Relaxed structures from a DFT study of Ti on Si's site at the 30° Shockley partial in Si (Fd-3m)

They can include metastable forms and reference structures, such as a clean host or a free molecule. Learned potentials proposed many of the starting structures, and made any amorphous part.

The defect in the dipole's cell (Si575Ti), relaxed in r2SCAN:
576
Lattice="20.5541 -18.8822 0.9265 19.5229 18.8822 -0.7957 0 0 15.3992" pbc="T T T"
Si 11.993 9.025 -0.311
Si 27.567 9.825 -0.271
Si 25.38 6.676 -0.179
Si 25.361 9.024 -0.188
Si 14.233 9.807 -0.199
Si 14.26 12.174 -0.177
Si 16.55 3.531 -0.083
Si 23.225 3.531 -0.072
Si 16.5 5.887 -0.149
Si 23.171 5.884 -0.126
Si 18.725 6.667 -0.122
Si 18.706 9.023 -0.137
Si 20.93 9.807 -0.135
Si 20.939 12.164 -0.107
Si 16.501 12.952 -0.115
Si 23.158 12.951 -0.134
Si 23.193 15.307 -0.068
Si 21.018 2.741 -0.045
Si 16.56 15.311 -0.043
Si 18.801 16.106 -0.019
Si 12.38 -0.411 0.141
Si 18.917 -0.398 0.083
Si 14.552 0.388 0.069
Si 21.122 0.386 0.062
Si 12.423 -2.779 0.266
Si 25.751 -2.752 0.274
Si 28.084 -6.676 0.42
Si 10.288 -6.034 0.432
Si 10.284 -3.726 0.435
Si 8.048 -6.725 0.551
Si 30.341 -5.917 0.561
Si 30.369 -3.558 0.554
Si 5.877 -2.772 0.668
Si 32.614 -2.737 0.844
Si 5.952 -0.392 0.846
Si 3.788 0.409 0.936
Si 39.546 -0.408 1.059
Si 37.352 0.396 1.105
Si 4.062 2.763 1.16
Si 6.331 3.527 1.244
Si 32.805 -0.384 1.262
Si 6.375 5.89 1.322
Si 33.109 3.607 1.422
Si 33.13 5.946 1.471
Si 8.624 6.64 1.524
Si 30.9 2.866 1.632
Si 28.698 6.714 1.596
Si 28.688 9.054 1.623
Si 10.883 9.806 1.604
Si 9.186 -0.624 1.715
Si 10.95 2.693 1.682
Si 13.136 5.877 1.685
Si 26.497 5.909 1.739
Si 15.358 9.027 1.74
Si 24.251 9.803 1.747
Si 13.174 3.514 1.764
Si 26.535 3.56 1.79
Si 19.841 5.881 1.812
Si 15.367 6.665 1.761
Si 22.058 6.665 1.8
Si 22.036 9.018 1.786
Si 17.59 9.808 1.784
Si 17.608 12.167 1.813
Si 24.253 12.151 1.773
Si 19.837 12.953 1.828
Si 17.679 2.743 1.865
Si 24.342 2.746 1.855
Si 19.895 3.526 1.869
Si 19.888 15.31 1.898
Si 22.113 16.108 1.88
Si 15.597 -0.401 2.043
Si 22.249 -0.403 1.993
Si 28.815 -0.391 1.964
Si 11.246 0.367 2.038
Si 17.802 0.39 2.006
Si 24.444 0.39 1.966
Si 17.96 -16.117 2.086
Si 20.186 -15.321 2.073
Si 20.237 -12.964 2.147
Si 20.175 -3.538 2.119
Si 15.726 -2.754 2.13
Si 22.391 -2.755 2.128
Si 15.818 -12.159 2.198
Si 22.467 -12.181 2.167
Si 15.819 -9.81 2.226
Si 22.484 -9.821 2.199
Si 18.035 -9.027 2.191
Si 24.716 -9.044 2.249
Si 18.013 -6.675 2.181
Si 24.705 -6.683 2.23
Si 13.57 -5.906 2.241
Si 20.23 -5.892 2.174
Si 13.527 -3.553 2.192
Si 26.898 -3.535 2.238
Si 11.386 -9.065 2.343
Si 26.937 -5.898 2.315
Si 9.17 -2.884 2.326
Si 29.123 -2.719 2.336
Si 30.879 0.608 2.253
Si 29.2 -9.861 2.413
Si 11.375 -6.726 2.368
Si 31.467 -6.706 2.507
Si 6.941 -5.954 2.495
Si 6.961 -3.616 2.543
Si 33.706 -5.918 2.672
Si 33.757 -3.552 2.749
Si 7.256 0.365 2.695
Si 36.02 -2.778 2.819
Si 2.717 -0.405 2.853
Si 0.527 0.399 2.901
Si 36.286 -0.42 3.025
Si 34.119 0.381 3.107
Si 7.477 2.704 3.152
Si 34.196 2.762 3.295
Si 32.025 6.717 3.415
Si 9.747 3.429 3.539
Si 29.787 3.716 3.523
Si 9.752 5.82 3.483
Si 29.785 6.025 3.532
Si 11.991 6.635 3.59
Si 11.999 9.011 3.553
Si 27.58 9.815 3.575
Si 14.318 2.735 3.732
Si 27.649 2.767 3.705
Si 16.494 5.882 3.703
Si 23.178 5.885 3.723
Si 18.72 6.665 3.729
Si 25.386 6.685 3.67
Si 18.706 9.023 3.712
Si 25.364 9.033 3.663
Si 14.234 9.806 3.657
Si 20.929 9.808 3.715
Si 14.259 12.175 3.682
Si 20.944 12.165 3.742
Si 16.5 12.951 3.743
Si 23.166 12.954 3.713
Si 21.022 2.743 3.804
Si 16.543 3.525 3.77
Si 23.229 3.531 3.777
Si 16.554 15.31 3.818
Si 23.214 15.311 3.777
Si 18.792 16.106 3.838
Si 18.946 -0.397 3.927
Si 25.519 -0.401 3.925
Si 21.145 0.39 3.912
Si 27.692 0.396 3.856
Si 21.274 -16.115 3.99
Si 16.88 -15.315 4.035
Si 23.517 -15.322 4.019
Si 19.055 -2.75 4.033
Si 12.227 -0.429 4.048
Si 14.44 0.385 3.951
Si 16.915 -12.959 4.104
Si 23.574 -12.963 4.095
Si 19.135 -12.173 4.081
Si 19.143 -9.816 4.113
Si 21.367 -9.034 4.12
Si 21.348 -6.678 4.108
Si 16.902 -5.892 4.106
Si 23.574 -5.9 4.139
Si 16.848 -3.54 4.055
Si 23.522 -3.543 4.076
Si 12.416 -2.775 4.123
Si 25.742 -2.749 4.122
Si 25.817 -12.19 4.163
Si 12.507 -9.833 4.239
Si 25.842 -9.822 4.188
Si 14.712 -9.029 4.161
Si 14.692 -6.68 4.154
Si 28.083 -9.045 4.308
Si 28.092 -6.665 4.265
Si 10.244 -5.913 4.289
Si 10.225 -3.553 4.298
Si 30.345 -3.461 4.316
Si 8.045 -6.722 4.401
Si 30.333 -5.852 4.369
Si 5.918 -2.791 4.511
Si 6.132 -0.429 4.633
Si 32.632 -2.739 4.662
Si 3.925 0.392 4.74
Si 30.935 0.611 4.713
Si 39.499 -0.408 4.945
Si 32.989 -0.405 5.008
Si 37.31 0.397 5.002
Si 4.082 2.756 5
Si 6.345 3.519 5.077
Si 33.133 3.615 5.241
Si 6.384 5.887 5.163
Si 33.139 5.952 5.315
Si 30.932 2.869 5.351
Si 8.63 6.644 5.369
Si 10.876 9.838 5.441
Si 10.922 2.678 5.548
Si 13.129 5.862 5.544
Si 28.691 6.733 5.49
Si 28.685 9.067 5.495
Si 13.159 3.496 5.622
Si 26.538 3.551 5.629
Si 26.496 5.905 5.587
Si 15.362 6.657 5.614
Si 22.059 6.666 5.646
Si 15.358 9.02 5.591
Si 22.035 9.018 5.635
Si 17.59 9.803 5.635
Si 24.248 9.807 5.596
Si 24.247 12.153 5.627
Si 28.991 -0.359 5.695
Si 17.683 2.745 5.713
Si 24.341 2.747 5.709
Si 19.897 3.528 5.718
Si 19.843 5.883 5.66
Si 17.613 12.162 5.662
Si 19.842 12.952 5.676
Si 19.897 15.309 5.743
Si 22.124 16.109 5.722
Si 17.824 0.393 5.832
Si 24.437 0.393 5.842
Si 17.955 -16.116 5.945
Si 20.183 -15.317 5.929
Si 15.63 -0.401 5.851
Si 22.243 -0.401 5.862
Si 20.235 -12.96 6
Si 15.826 -12.153 6.043
Si 22.465 -12.173 6.02
Si 22.486 -9.814 6.049
Si 18.038 -9.025 6.043
Si 18.013 -6.672 6.034
Si 20.23 -5.891 6.026
Si 13.534 -3.555 6.041
Si 20.175 -3.536 5.971
Si 15.731 -2.754 5.973
Si 22.39 -2.754 5.981
Si 11.09 0.347 5.988
Si 15.822 -9.805 6.076
Si 24.72 -9.034 6.1
Si 24.715 -6.67 6.079
Si 13.576 -5.907 6.084
Si 26.92 -3.511 6.079
Si 11.387 -9.065 6.168
Si 11.379 -6.729 6.168
Si 26.951 -5.879 6.158
Si 29.156 -2.69 6.16
Si 29.202 -9.855 6.26
Si 31.447 -6.66 6.335
Si 9.143 -2.873 6.304
Si 6.935 -5.957 6.35
Si 6.943 -3.62 6.422
Si 33.695 -5.903 6.523
Si 33.736 -3.535 6.603
Si 7.09 0.394 6.649
Si 35.999 -2.768 6.674
Si 2.781 -0.404 6.651
Si 0.589 0.399 6.712
Si 36.177 -0.403 6.912
Si 9.141 -0.621 6.961
Si 33.981 0.423 7.002
Si 7.447 2.724 7.022
Si 34.165 2.787 7.15
Si 29.841 3.572 7.341
Si 9.745 5.829 7.336
Si 32.03 6.722 7.261
Si 9.732 3.44 7.395
Si 29.825 5.926 7.367
Si 11.984 6.648 7.436
Si 11.992 9.028 7.392
Si 27.565 9.83 7.428
Si 27.658 2.773 7.544
Si 25.377 6.684 7.512
Si 25.359 9.03 7.508
Si 14.233 9.808 7.502
Si 14.259 12.176 7.524
Si 27.844 0.424 7.617
Si 14.332 2.733 7.579
Si 16.55 3.531 7.619
Si 23.225 3.531 7.627
Si 16.5 5.887 7.553
Si 23.171 5.885 7.573
Si 18.725 6.667 7.579
Si 18.707 9.024 7.564
Si 20.93 9.808 7.566
Si 20.939 12.164 7.595
Si 16.501 12.952 7.586
Si 23.158 12.952 7.568
Si 23.193 15.308 7.633
Si 25.634 -0.391 7.738
Si 21.018 2.741 7.655
Si 16.56 15.311 7.658
Si 18.803 16.107 7.681
Si 21.289 -16.115 7.834
Si 12.378 -0.412 7.842
Si 18.917 -0.398 7.787
Si 14.55 0.387 7.772
Si 21.122 0.388 7.77
Si 16.866 -15.314 7.889
Si 23.529 -15.323 7.859
Si 23.581 -12.963 7.939
Si 19.133 -12.171 7.933
Si 16.843 -3.536 7.908
Si 23.535 -3.533 7.923
Si 19.051 -2.75 7.885
Si 16.911 -12.957 7.956
Si 25.823 -12.193 8.008
Si 19.147 -9.814 7.963
Si 25.845 -9.823 8.035
Si 14.708 -9.03 8.011
Si 21.371 -9.03 7.971
Si 14.683 -6.68 8.007
Si 21.356 -6.673 7.956
Si 16.894 -5.89 7.958
Si 23.583 -5.891 7.987
Si 12.422 -2.779 7.966
Si 25.761 -2.741 7.965
Si 12.494 -9.814 8.088
Si 28.09 -6.658 8.114
Si 10.288 -6.033 8.132
Si 10.284 -3.725 8.134
Si 28.084 -9.04 8.156
Si 30.326 -5.834 8.22
Si 30.333 -3.44 8.171
Si 8.047 -6.722 8.251
Si 5.877 -2.772 8.369
Si 32.609 -2.719 8.525
Si 5.951 -0.392 8.547
Si 3.786 0.41 8.638
Si 39.561 -0.408 8.758
Si 37.374 0.398 8.803
Si 32.864 -0.374 8.925
Si 4.063 2.764 8.861
Si 6.331 3.53 8.943
Si 6.376 5.894 9.021
Si 33.124 3.62 9.115
Si 33.139 5.957 9.168
Si 8.625 6.647 9.222
Si 30.908 2.918 9.3
Si 28.699 6.728 9.296
Si 28.688 9.064 9.323
Si 10.874 9.842 9.29
Si 9.184 -0.624 9.416
Si 10.949 2.693 9.382
Si 13.136 5.877 9.385
Si 26.499 5.919 9.423
Si 15.357 9.029 9.44
Si 24.253 9.802 9.447
Si 13.173 3.514 9.465
Si 26.538 3.573 9.462
Si 19.843 5.881 9.512
Si 15.367 6.667 9.462
Si 22.059 6.665 9.5
Si 22.038 9.018 9.487
Si 17.589 9.809 9.485
Si 17.606 12.169 9.514
Si 24.253 12.151 9.473
Si 19.836 12.954 9.529
Si 28.849 -0.353 9.61
Si 17.68 2.743 9.565
Si 24.351 2.748 9.551
Si 19.897 3.526 9.57
Si 19.887 15.311 9.599
Si 22.112 16.108 9.582
Si 15.598 -0.401 9.745
Si 22.282 -0.397 9.686
Si 11.245 0.367 9.738
Si 17.802 0.391 9.708
Si 24.491 0.393 9.655
Si 17.965 -16.115 9.786
Si 20.19 -15.318 9.773
Si 20.24 -12.96 9.847
Si 20.185 -3.532 9.819
Si 15.727 -2.754 9.83
Si 22.404 -2.749 9.829
Si 30.93 0.647 9.808
Si 15.826 -12.15 9.896
Si 22.47 -12.176 9.867
Si 15.824 -9.803 9.925
Si 22.488 -9.816 9.898
Si 18.04 -9.022 9.891
Si 24.721 -9.036 9.948
Si 18.018 -6.67 9.88
Si 24.712 -6.673 9.929
Si 13.571 -5.904 9.941
Si 20.236 -5.887 9.873
Si 13.528 -3.551 9.892
Si 26.911 -3.517 9.932
Si 11.388 -9.061 10.042
Si 26.944 -5.883 10.01
Si 9.169 -2.884 10.026
Si 29.13 -2.678 10.024
Si 29.2 -9.851 10.11
Si 11.376 -6.724 10.067
Si 31.448 -6.654 10.181
Si 6.942 -5.955 10.197
Si 6.961 -3.617 10.244
Si 33.699 -5.904 10.365
Si 33.744 -3.54 10.44
Si 7.255 0.365 10.396
Si 36.014 -2.773 10.515
Si 2.716 -0.405 10.557
Si 0.525 0.4 10.607
Si 36.303 -0.419 10.717
Si 34.142 0.385 10.795
Si 7.476 2.706 10.851
Si 34.195 2.764 10.995
Si 32.032 6.723 11.114
Si 9.747 3.432 11.238
Si 29.794 3.733 11.211
Si 9.752 5.823 11.181
Si 29.792 6.038 11.229
Si 11.993 9.026 11.239
Si 11.988 6.646 11.282
Si 27.582 9.812 11.28
Si 14.318 2.735 11.431
Si 27.643 2.826 11.384
Si 16.494 5.883 11.402
Si 23.182 5.884 11.421
Si 18.72 6.665 11.428
Si 25.391 6.679 11.367
Si 18.706 9.023 11.412
Si 25.367 9.028 11.361
Si 14.23 9.813 11.353
Si 20.93 9.808 11.414
Si 14.252 12.182 11.378
Si 20.945 12.165 11.441
Si 16.494 12.954 11.442
Si 23.167 12.953 11.414
Si 27.752 0.484 11.499
Si 21.028 2.742 11.502
Si 16.543 3.525 11.469
Si 23.235 3.53 11.475
Si 16.546 15.314 11.516
Si 23.215 15.31 11.477
Si 18.786 16.107 11.538
Si 18.958 -0.396 11.623
Si 25.58 -0.379 11.623
Si 21.162 0.389 11.603
Si 21.274 -16.115 11.691
Si 16.879 -15.313 11.733
Si 23.516 -15.321 11.719
Si 19.059 -2.749 11.731
Si 12.226 -0.429 11.747
Si 14.439 0.385 11.651
Si 16.917 -12.956 11.803
Si 23.574 -12.962 11.795
Si 19.136 -12.17 11.781
Si 19.146 -9.813 11.812
Si 21.37 -9.03 11.819
Si 21.354 -6.672 11.806
Si 16.905 -5.89 11.806
Si 23.581 -5.892 11.839
Si 16.851 -3.538 11.754
Si 23.541 -3.532 11.778
Si 12.416 -2.775 11.823
Si 25.767 -2.733 11.822
Si 25.817 -12.187 11.862
Si 12.511 -9.829 11.938
Si 25.843 -9.819 11.887
Si 14.715 -9.025 11.86
Si 14.694 -6.677 11.854
Si 28.084 -9.038 12.007
Si 28.09 -6.656 11.963
Si 10.245 -5.914 11.99
Si 10.225 -3.553 11.998
Si 30.338 -3.419 12.035
Si 8.046 -6.724 12.104
Si 30.324 -5.825 12.065
Si 5.918 -2.791 12.211
Si 30.973 0.657 12.204
Si 6.131 -0.429 12.334
Si 32.632 -2.727 12.361
Si 3.924 0.392 12.442
Si 32.985 -0.392 12.685
Si 39.489 -0.407 12.651
Si 37.294 0.396 12.71
Si 4.082 2.756 12.7
Si 6.345 3.519 12.776
Si 33.128 3.615 12.944
Si 6.384 5.887 12.862
Si 30.928 2.86 13.037
Si 33.14 5.952 13.016
Si 8.63 6.644 13.067
Si 10.875 9.839 13.135
Si 10.922 2.679 13.246
Si 13.127 5.866 13.237
Si 28.697 6.72 13.196
Si 28.688 9.058 13.199
Si 13.158 3.499 13.318
Si 26.539 3.552 13.335
Si 26.497 5.904 13.291
Si 15.361 6.659 13.311
Si 22.061 6.665 13.345
Si 15.355 9.022 13.287
Si 22.037 9.017 13.334
Si 17.589 9.804 13.333
Si 24.251 9.8 13.296
Si 24.249 12.148 13.327
Ti 29.09 -0.443 13.442
Si 17.685 2.744 13.411
Si 24.344 2.747 13.41
Si 19.9 3.527 13.416
Si 19.845 5.882 13.358
Si 17.611 12.164 13.359
Si 19.84 12.952 13.374
Si 19.894 15.31 13.441
Si 22.122 16.108 13.421
Si 15.632 -0.401 13.548
Si 17.828 0.392 13.527
Si 24.456 0.393 13.533
Si 17.949 -16.117 13.645
Si 20.178 -15.32 13.63
Si 22.257 -0.4 13.555
Si 20.232 -12.963 13.7
Si 15.826 -12.153 13.743
Si 22.461 -12.177 13.719
Si 22.482 -9.819 13.748
Si 18.039 -9.024 13.742
Si 18.015 -6.671 13.734
Si 20.232 -5.89 13.725
Si 13.534 -3.556 13.74
Si 20.179 -3.535 13.669
Si 15.732 -2.755 13.671
Si 22.396 -2.752 13.679
Si 11.09 0.348 13.687
Si 15.823 -9.805 13.776
Si 24.715 -9.044 13.8
Si 24.705 -6.683 13.78
Si 13.576 -5.908 13.783
Si 26.912 -3.534 13.791
Si 11.388 -9.067 13.868
Si 11.379 -6.73 13.869
Si 26.937 -5.899 13.861
Si 29.201 -9.855 13.958
Si 31.444 -6.66 14.03
Si 9.144 -2.873 14.004
Si 29.188 -2.871 14.009
Si 6.936 -5.958 14.051
Si 6.943 -3.621 14.122
Si 33.69 -5.901 14.224
Si 33.732 -3.532 14.303
Si 7.092 0.394 14.348
Si 35.992 -2.765 14.376
Si 2.776 -0.405 14.352
Si 0.583 0.398 14.415
Si 36.138 -0.399 14.618
Si 9.142 -0.621 14.659
Si 33.924 0.423 14.717
Si 7.447 2.724 14.721
Si 34.152 2.783 14.855
Si 9.745 5.828 15.035
Si 32.026 6.713 14.963
Si 9.732 3.44 15.094
Si 29.84 3.524 15.057
Si 29.829 5.892 15.072
Si 11.984 6.646 15.132
Si 14.331 2.735 15.276
Si 27.641 2.772 15.265
Si 27.764 0.427 15.408
Si 21.286 -16.116 15.533
Si 25.583 -0.402 15.466
Si 16.857 -15.319 15.589
Si 23.526 -15.326 15.559
Si 23.578 -12.967 15.638
Si 19.128 -12.176 15.633
Si 16.841 -3.538 15.606
Si 23.528 -3.541 15.625
Si 19.05 -2.751 15.582
Si 16.905 -12.961 15.656
Si 25.82 -12.199 15.708
Si 19.143 -9.818 15.663
Si 25.841 -9.832 15.736
Si 14.706 -9.034 15.711
Si 21.367 -9.035 15.67
Si 14.682 -6.684 15.706
Si 21.351 -6.678 15.657
Si 16.893 -5.892 15.657
Si 23.577 -5.899 15.688
Si 12.491 -9.822 15.789
Si 28.079 -9.054 15.858
